Relaxed structures: Fm-3m CaF2(111) on P63/mmc GaSe(0001)

1 cell of CaF2(111) on 1 of GaSe(0001), with [1-10] along [11-20]; the film is strained by −2.1% and −2.1% in the plane and +2.3% along its normal. The learned potential PET-MAD placed the film on the substrate, for up to three pairs of terminations. DFT then relaxed up to 6 Å on each side of the interface, with the rest of the substrate held and the rest of the film rigid, and the same atoms of each slab alone.

The interface (6 Ca, 12 F, 6 Ga and 6 Se atoms), relaxed in r2SCAN+rVV10:
30
Lattice="3.7575 0 0 -1.8787 3.2541 0 0 0 56" pbc="T T F"
Se -0.001 2.173 7.49
Ga 1.877 1.087 8.654
Ga 1.88 1.085 11.094
Se 0 2.169 12.256
Se 1.879 1.085 15.515
Ga 0 2.169 16.675
Ga 0 2.169 19.108
Se 1.879 1.085 20.267
Se 0 2.169 23.527
Ga 1.879 1.085 24.684
Ga 1.879 1.081 27.115
Se 0 2.166 28.259
F 1.871 3.247 30.832
Ca -0.007 2.162 31.656
F 1.871 1.077 32.476
F -0.008 2.162 34.021
Ca 1.871 1.077 34.836
F 1.871 3.247 35.654
F 1.871 1.077 37.21
Ca 1.871 3.247 38.028
F -0.008 2.162 38.847
F 1.871 3.247 40.414
Ca -0.008 2.162 41.233
F 1.871 1.077 42.051
F -0.007 2.161 43.617
Ca 1.869 1.077 44.443
F 1.872 3.247 45.26
F 1.873 1.077 46.803
Ca 1.872 3.245 47.629
F -0.005 2.164 48.478

The strained slab of Fm-3m CaF2(111) alone (6 Ca and 12 F atoms), relaxed in r2SCAN+rVV10:
18
Lattice="3.7575 0 0 -1.8787 3.2541 0 0 0 30.72" pbc="T T F"
F 1.875 3.247 6.536
Ca -0.004 2.162 7.374
F 1.874 1.077 8.196
F -0.008 2.162 9.737
Ca 1.87 1.077 10.56
F 1.87 3.247 11.376
F 1.866 1.078 12.938
Ca 1.866 3.248 13.757
F -0.013 2.163 14.576
F 1.866 3.248 16.143
Ca -0.013 2.163 16.961
F 1.866 1.078 17.78
F -0.012 2.162 19.346
Ca 1.864 1.078 20.172
F 1.867 3.248 20.988
F 1.869 1.078 22.532
Ca 1.867 3.246 23.358
F -0.01 2.165 24.207
